Relaxed surfaces of ReAlGe (P4/nmm)

Miller indices refer to the conventional cell with roughly a = 3.2 Å, c = 8.2 Å. A slab's termination, or an adsorbate's site, needn't be the most stable one. Unless it was free, the lattice is the bulk crystal's, which may come from another functional.

A (110) slab (8 Al, 8 Ge and 8 Re atoms), relaxed in RPBE:
24
Lattice="4.6474 0 0 0 8.2693 0 0 0 21.4911" pbc="T T F"
Ge 2.324 3.25 7.119
Ge 0 5.02 7.119
Al 2.324 0.64 7.285
Al 0 7.63 7.285
Re 0 2.092 7.395
Re 2.324 6.178 7.395
Ge 0 3.415 9.542
Ge 2.324 4.854 9.542
Al 0 0.706 9.61
Re 2.324 2.134 9.616
Re 0 6.136 9.616
Al 2.324 7.563 9.61
Al 2.324 0.706 11.881
Re 0 2.134 11.875
Ge 2.324 3.415 11.949
Ge 0 4.854 11.949
Re 2.324 6.136 11.875
Al 0 7.563 11.881
Re 2.324 2.092 14.096
Re 0 6.178 14.096
Al 0 0.64 14.206
Al 2.324 7.63 14.206
Ge 0 3.25 14.372
Ge 2.324 5.02 14.372

A (110) slab with Cl added as an adsorbate (16 Al, 1 Cl, 16 Ge and 16 Re atoms), relaxed in RPBE with the first 24 atoms held:
49
Lattice="-9.2948 0 0 -4.6474 -8.2693 0 0 0 21.4911" pbc="T T F"
Ge -11.618 -5.02 5.869
Ge -6.971 -5.02 5.869
Ge -9.295 -3.25 5.869
Ge -4.647 -3.25 5.869
Al -11.618 -7.63 6.035
Al -6.971 -7.63 6.035
Al -9.295 -0.64 6.035
Al -4.647 -0.64 6.035
Re -9.295 -6.178 6.145
Re -4.647 -6.178 6.145
Re -6.971 -2.092 6.145
Re -2.324 -2.092 6.145
Ge -9.295 -4.854 8.292
Ge -4.647 -4.854 8.292
Ge -6.971 -3.415 8.292
Ge -2.324 -3.415 8.292
Al -9.295 -7.563 8.36
Al -4.647 -7.563 8.36
Re -11.618 -6.136 8.366
Re -6.971 -6.136 8.366
Re -9.295 -2.134 8.366
Re -4.647 -2.134 8.366
Al -6.971 -0.706 8.36
Al -2.324 -0.706 8.36
Al -11.618 -7.559 10.641
Al -6.97 -7.563 10.631
Re -9.323 -6.136 10.648
Re -4.619 -6.135 10.649
Re -6.97 -2.138 10.621
Re -2.323 -2.133 10.631
Al -9.287 -0.707 10.624
Al -4.653 -0.707 10.624
Ge -11.618 -4.864 10.745
Ge -6.97 -4.861 10.68
Ge -9.297 -3.41 10.683
Ge -4.644 -3.41 10.683
Re -6.971 -6.171 12.838
Re -9.29 -2.089 12.841
Re -4.651 -2.089 12.841
Al -9.272 -7.631 12.935
Al -4.669 -7.63 12.935
Al -6.971 -0.667 12.939
Re -11.617 -6.191 13.019
Al -2.323 -0.623 12.979
Ge -9.239 -4.968 13.076
Ge -4.702 -4.969 13.075
Ge -6.971 -3.271 13.12
Ge -2.323 -3.19 13.115
Cl -11.62 -6.252 15.37

A (110) slab with OH added as an adsorbate (16 Al, 16 Ge, 1 H, 1 O and 16 Re atoms), relaxed in RPBE with the first 24 atoms held:
50
Lattice="-9.2948 0 0 -4.6474 -8.2693 0 0 0 21.4911" pbc="T T F"
Ge -11.618 -5.02 5.869
Ge -6.971 -5.02 5.869
Ge -9.295 -3.25 5.869
Ge -4.647 -3.25 5.869
Al -11.618 -7.63 6.035
Al -6.971 -7.63 6.035
Al -9.295 -0.64 6.035
Al -4.647 -0.64 6.035
Re -9.295 -6.178 6.145
Re -4.647 -6.178 6.145
Re -6.971 -2.092 6.145
Re -2.324 -2.092 6.145
Ge -9.295 -4.854 8.292
Ge -4.647 -4.854 8.292
Ge -6.971 -3.415 8.292
Ge -2.324 -3.415 8.292
Al -9.295 -7.563 8.36
Al -4.647 -7.563 8.36
Re -11.618 -6.136 8.366
Re -6.971 -6.136 8.366
Re -9.295 -2.134 8.366
Re -4.647 -2.134 8.366
Al -6.971 -0.706 8.36
Al -2.324 -0.706 8.36
Al -11.612 -7.561 10.62
Al -6.979 -7.561 10.62
Re -9.295 -6.134 10.625
Re -4.648 -6.132 10.636
Re -6.939 -2.135 10.65
Re -2.356 -2.135 10.649
Al -9.295 -0.707 10.63
Al -4.648 -0.716 10.641
Ge -11.622 -4.86 10.681
Ge -6.968 -4.86 10.68
Ge -9.295 -3.407 10.678
Ge -4.647 -3.396 10.757
Re -11.616 -6.183 12.839
Re -6.974 -6.181 12.839
Re -9.296 -2.098 12.836
Al -9.294 -7.602 12.933
Al -6.998 -0.639 12.919
Al -2.296 -0.638 12.918
Al -4.647 -7.644 12.982
Ge -4.646 -5.088 13.124
Ge -9.297 -5.013 13.125
Ge -7.05 -3.321 13.071
Ge -2.247 -3.319 13.073
Re -4.648 -2.068 13.094
O -4.653 -2.151 15.037
H -4.669 -1.314 15.529

A (110) slab with OH added as an adsorbate (16 Al, 16 Ge, 1 H, 1 O and 16 Re atoms), relaxed in RPBE with the first 24 atoms held:
50
Lattice="-9.2948 0 0 -4.6474 -8.2693 0 0 0 21.4911" pbc="T T F"
Ge -11.618 -5.02 5.869
Ge -6.971 -5.02 5.869
Ge -9.295 -3.25 5.869
Ge -4.647 -3.25 5.869
Al -11.618 -7.63 6.035
Al -6.971 -7.63 6.035
Al -9.295 -0.64 6.035
Al -4.647 -0.64 6.035
Re -9.295 -6.178 6.145
Re -4.647 -6.178 6.145
Re -6.971 -2.092 6.145
Re -2.324 -2.092 6.145
Ge -9.295 -4.854 8.292
Ge -4.647 -4.854 8.292
Ge -6.971 -3.415 8.292
Ge -2.324 -3.415 8.292
Al -9.295 -7.563 8.36
Al -4.647 -7.563 8.36
Re -11.618 -6.136 8.366
Re -6.971 -6.136 8.366
Re -9.295 -2.134 8.366
Re -4.647 -2.134 8.366
Al -6.971 -0.706 8.36
Al -2.324 -0.706 8.36
Al -11.612 -7.566 10.624
Re -9.288 -6.125 10.602
Re -4.646 -6.138 10.628
Re -6.954 -2.132 10.63
Al -9.294 -0.708 10.638
Al -4.647 -0.72 10.632
Al -6.976 -7.592 10.682
Ge -11.617 -4.861 10.663
Ge -6.965 -4.862 10.686
Ge -9.278 -3.407 10.687
Ge -4.648 -3.41 10.733
Re -2.329 -2.128 10.652
Re -11.607 -6.165 12.827
Re -6.973 -6.169 12.849
Al -9.298 -7.559 12.873
Re -9.296 -2.112 12.855
Re -4.658 -2.045 12.909
Al -6.977 -0.634 12.948
Al -4.629 -7.626 12.967
Ge -2.265 -3.381 13.004
Ge -9.281 -4.975 13.108
Ge -4.646 -5.049 13.126
Ge -6.939 -3.253 13.101
Al -2.264 -0.612 13.196
O -3.464 -1.202 14.584
H -3.127 -1.884 15.192
